Relaxed structures: Cmc21 Si2N2O(100) on P3221 SiO2(10-10)

1 cell of Si2N2O(100) on 1 of SiO2(10-10), with [001] along [1-210]; the film is strained by +0.5% and −1.9% in the plane and +0.4% along its normal. The learned potential PET-MAD placed the film on the substrate, for up to three pairs of terminations. DFT then relaxed up to 6 Å on each side of the interface, with the rest of the substrate held and the rest of the film rigid, and the same atoms of each slab alone.

The interface (20 N, 40 O and 35 Si atoms), relaxed in r2SCAN+rVV10:
95
Lattice="4.874 0 0 0 5.3827 0 0 0 57.6" pbc="T T F"
O 4.473 4.505 6.795
Si 4.843 3.753 8.046
O 4.135 2.419 8.588
O 1.075 4.196 9.142
O 2.128 1.178 9.732
Si 3.595 1.794 9.978
Si 1.16 5.38 10.254
O 4.555 0.599 10.484
O 3.562 2.972 11.08
O 1.696 4.76 11.637
Si 2.619 3.579 12.241
O 1.676 2.396 12.805
O 3.544 4.193 13.405
O 4.529 1.19 13.974
Si 1.132 1.794 14.2
Si 3.569 0 14.5
O 2.092 0.604 14.726
O 1.107 2.984 15.294
O 4.112 4.779 15.892
Si 0.173 3.588 16.46
O 4.112 2.398 17.028
O 1.107 4.193 17.626
O 2.092 1.19 18.195
Si 3.569 1.794 18.421
Si 1.132 0 18.721
O 4.529 0.604 18.947
O 3.544 2.984 19.515
O 1.675 4.779 20.113
Si 2.61 3.588 20.681
O 1.675 2.398 21.249
O 3.544 4.193 21.847
O 4.529 1.19 22.416
Si 1.132 1.794 22.642
Si 3.577 0 22.94
O 2.097 0.602 23.163
O 1.086 2.947 23.767
O 4.163 4.813 24.324
Si 0.263 3.682 24.942
O 4.193 2.65 25.744
O 1.369 4.358 25.911
O 2.134 1.387 26.794
Si 3.678 1.821 27.018
Si 1.229 0.072 27.084
O 4.543 0.466 27.166
O 3.899 2.664 28.376
O 1.673 4.818 28.488
Si 3.735 2.887 29.975
Si 1.318 4.512 30.035
N 2.071 3.012 30.38
N 4.51 4.374 30.361
N 4.509 1.679 30.933
N 2.064 0.323 31.021
Si 3.749 0.185 31.337
Si 1.302 1.831 31.346
O 1.536 2.218 32.904
O 4.018 5.229 32.902
Si 3.735 0.203 34.464
Si 1.298 1.845 34.466
N 2.058 0.343 34.819
N 4.496 1.703 34.82
N 2.059 3.035 35.441
N 4.496 4.394 35.438
Si 3.736 2.894 35.793
Si 1.297 4.537 35.794
O 3.996 2.541 37.357
O 1.556 4.893 37.358
Si 3.735 2.894 38.921
Si 1.298 4.537 38.922
N 2.058 3.034 39.275
N 4.496 4.395 39.277
N 2.059 0.344 39.898
N 4.496 1.703 39.894
Si 3.736 0.202 40.25
Si 1.297 1.845 40.251
O 1.556 2.202 41.814
O 3.996 5.232 41.814
Si 3.735 0.203 43.377
Si 1.298 1.845 43.379
N 2.058 0.343 43.732
N 4.496 1.703 43.733
N 2.059 3.035 44.354
N 4.496 4.394 44.35
Si 3.736 2.894 44.706
Si 1.297 4.537 44.707
O 3.962 2.521 46.27
O 1.583 4.887 46.269
Si 3.76 2.949 47.825
Si 1.278 4.569 47.834
N 4.484 4.449 48.123
N 2.078 3.08 48.219
N 2.09 0.352 48.801
N 4.495 1.728 48.783
Si 1.263 1.772 48.814
Si 3.789 0.155 49.353
O 4.066 5.216 50.811

The strained slab of Cmc21 Si2N2O(100) alone (20 N, 10 O and 20 Si atoms), relaxed in r2SCAN+rVV10:
50
Lattice="4.874 0 0 0 5.3827 0 0 0 35.84" pbc="T T F"
O 1.625 4.939 6.719
Si 1.337 4.573 8.161
N 2.042 2.998 8.72
Si 3.683 2.953 8.678
N 4.516 4.366 8.719
N 4.504 1.644 9.278
N 2.033 0.272 9.409
Si 3.704 0.157 9.673
Si 1.31 1.779 9.681
O 1.511 2.224 11.236
O 4.022 5.228 11.24
Si 3.724 0.199 12.798
Si 1.287 1.842 12.8
N 2.047 0.34 13.153
N 4.485 1.7 13.154
N 2.047 3.031 13.775
N 4.484 4.391 13.772
Si 3.724 2.89 14.127
Si 1.286 4.533 14.129
O 3.985 2.537 15.691
O 1.545 4.89 15.692
Si 3.724 2.891 17.255
Si 1.287 4.533 17.256
N 2.047 3.031 17.609
N 4.485 4.391 17.611
N 2.047 0.34 18.232
N 4.484 1.7 18.228
Si 3.724 0.199 18.584
Si 1.286 1.842 18.585
O 1.545 2.198 20.148
O 3.985 5.229 20.148
Si 3.724 0.199 21.711
Si 1.287 1.842 21.713
N 2.047 0.34 22.066
N 4.485 1.7 22.067
N 2.047 3.031 22.688
N 4.484 4.391 22.685
Si 3.724 2.89 23.04
Si 1.286 4.533 23.041
O 3.951 2.518 24.604
O 1.571 4.883 24.603
Si 3.749 2.946 26.16
Si 1.267 4.566 26.168
N 4.473 4.446 26.457
N 2.066 3.076 26.553
N 2.078 0.349 27.135
N 4.483 1.725 27.117
Si 1.251 1.768 27.148
Si 3.777 0.151 27.687
O 4.054 5.213 29.145

The interface (20 N, 40 O and 35 Si atoms), relaxed in r2SCAN+rVV10:
95
Lattice="4.874 0 0 0 5.3827 0 0 0 57.6" pbc="T T F"
O 0.984 3.945 7.14
O 2.753 0.761 7.378
Si 1.468 5.165 7.929
Si 3.839 1.584 8.147
O 0.406 1.032 8.236
O 3.558 2.802 9.091
O 1.97 4.863 9.493
Si 2.636 3.586 10.189
O 1.626 2.469 10.764
O 3.572 4.16 11.375
O 4.532 1.18 11.898
Si 1.129 1.802 12.143
Si 3.569 0 12.444
O 2.092 0.604 12.67
O 1.107 2.984 13.238
O 4.112 4.779 13.836
Si 0.173 3.588 14.405
O 4.112 2.398 14.973
O 1.107 4.193 15.571
O 2.092 1.19 16.139
Si 3.569 1.794 16.365
Si 1.132 0 16.665
O 4.529 0.604 16.891
O 3.544 2.984 17.459
O 1.675 4.779 18.057
Si 2.61 3.588 18.626
O 1.675 2.398 19.194
O 3.544 4.193 19.792
O 4.529 1.19 20.36
Si 1.132 1.794 20.586
Si 3.569 0 20.886
O 2.092 0.604 21.112
O 1.107 2.984 21.68
O 4.119 4.787 22.279
Si 0.191 3.606 22.85
O 4.133 2.436 23.46
O 1.151 4.224 23.989
O 2.104 1.233 24.595
Si 3.591 1.805 24.838
Si 1.163 0.017 25.096
O 4.546 0.591 25.322
O 3.577 2.947 25.98
O 1.732 4.796 26.474
Si 2.749 3.729 27.118
O 1.879 2.658 28.012
O 3.8 4.534 28.071
Si 1.821 2.797 29.644
Si 4.206 4.405 29.646
N 1.012 4.287 29.981
N 3.451 2.953 30.142
N 1.024 1.577 30.543
N 3.467 0.251 30.589
Si 1.795 0.086 30.954
Si 4.242 1.726 30.988
O 1.578 5.115 32.53
O 4.051 2.045 32.562
Si 1.858 0.042 34.111
Si 4.295 1.684 34.112
N 3.535 0.182 34.465
N 1.097 1.542 34.467
N 3.535 2.874 35.088
N 1.098 4.233 35.084
Si 1.858 2.732 35.44
Si 4.296 4.375 35.441
O 1.597 2.38 37.004
O 4.037 4.732 37.004
Si 1.858 2.733 38.567
Si 4.295 4.375 38.568
N 3.535 2.873 38.922
N 1.097 4.234 38.923
N 3.535 0.182 39.544
N 1.098 1.542 39.54
Si 1.858 0.041 39.896
Si 4.296 1.684 39.897
O 4.037 2.04 41.461
O 1.597 5.071 41.46
Si 1.858 0.042 43.024
Si 4.295 1.684 43.025
N 3.535 0.182 43.378
N 1.097 1.542 43.379
N 3.535 2.874 44.001
N 1.098 4.233 43.997
Si 1.858 2.732 44.353
Si 4.296 4.375 44.354
O 1.631 2.36 45.917
O 4.011 4.726 45.915
Si 1.833 2.788 47.472
Si 4.315 4.408 47.48
N 1.109 4.288 47.77
N 3.516 2.918 47.866
N 3.503 0.191 48.448
N 1.099 1.567 48.429
Si 4.331 1.61 48.461
Si 1.805 5.376 49
O 1.528 5.055 50.458
